Relaxed structures: Fm-3m Ag(111) on R-3 MgTiO3(0001)

3 cells of Ag(111) on 1 of MgTiO3(0001), with [11-2] along [1-210]; the film is strained by +0.9% and +0.9% in the plane and −0.5% along its normal. The learned potential PET-MAD placed the film on the substrate, for up to three pairs of terminations. DFT then relaxed up to 6 Å on each side of the interface, with the rest of the substrate held and the rest of the film rigid, and the same atoms of each slab alone.

The interface (Ag15Mg8O24Ti8), relaxed in r2SCAN+rVV10:
55
Lattice="5.0446 0 0 -2.5223 4.3688 0 0 0 43.2" pbc="T T F"
Mg 2.52 4.367 7.402
O 1.862 0.048 7.732
O 4.069 1.589 7.731
O 1.63 2.729 7.734
Ti -0.003 2.912 8.556
Ti 2.519 1.456 9.065
O 0.848 1.59 9.93
O -1.569 2.838 9.929
O 0.72 4.308 9.928
Mg 0 0.001 10.881
Mg 0 2.913 11.422
O 1.538 0.084 12.346
O 4.203 1.29 12.346
O 1.826 2.995 12.346
Ti 2.522 1.456 13.148
Ti 0 0 13.762
O 3.364 0.166 14.564
O 0.984 1.372 14.564
O 3.219 2.83 14.564
Mg 0 2.913 15.46
Mg 2.522 1.456 16.052
O -0.697 1.538 16.947
O 1.538 2.996 16.947
O -0.842 4.203 16.947
Ti 0 0 17.75
Ti 0 2.913 18.363
O 0.697 1.374 19.166
O -1.68 3.078 19.166
O 0.984 4.285 19.166
Mg 2.522 1.456 20.073
Mg 0 0 20.643
O 1.813 0.06 21.577
O 4.085 1.54 21.577
O 1.669 2.768 21.577
Ti 0 2.913 22.463
Ti 2.522 1.456 22.929
O 0.893 1.633 23.782
O -1.552 2.776 23.783
O 0.66 4.324 23.782
Mg 2.522 4.367 24.213
Ag 0.849 1.47 26.525
Ag -1.665 2.903 26.524
Ag 0.832 4.367 26.526
Ag 0.013 0.014 28.817
Ag 2.534 1.469 28.843
Ag 0.012 2.924 28.847
Ag 1.695 0.013 31.165
Ag -0.828 1.47 31.165
Ag 1.695 2.926 31.165
Ag 3.377 0.01 33.499
Ag 0.855 1.466 33.499
Ag -1.667 2.923 33.499
Ag 0.014 0.013 35.842
Ag 2.537 1.469 35.842
Ag 0.014 2.925 35.842

The strained slab of Fm-3m Ag(111) alone (Ag15), relaxed in r2SCAN+rVV10:
15
Lattice="5.0446 0 0 -2.5223 4.3688 0 0 0 22.4" pbc="T T F"
Ag 3.371 0.006 6.527
Ag 0.849 1.465 6.525
Ag -1.67 2.917 6.527
Ag 0.01 0.005 8.868
Ag 2.532 1.461 8.869
Ag 0.01 2.916 8.872
Ag 1.692 0.005 11.198
Ag -0.83 1.461 11.198
Ag 1.692 2.918 11.198
Ag 3.375 0.002 13.532
Ag 0.852 1.458 13.532
Ag -1.67 2.914 13.532
Ag 0.011 0.005 15.875
Ag 2.534 1.461 15.875
Ag 0.011 2.917 15.875
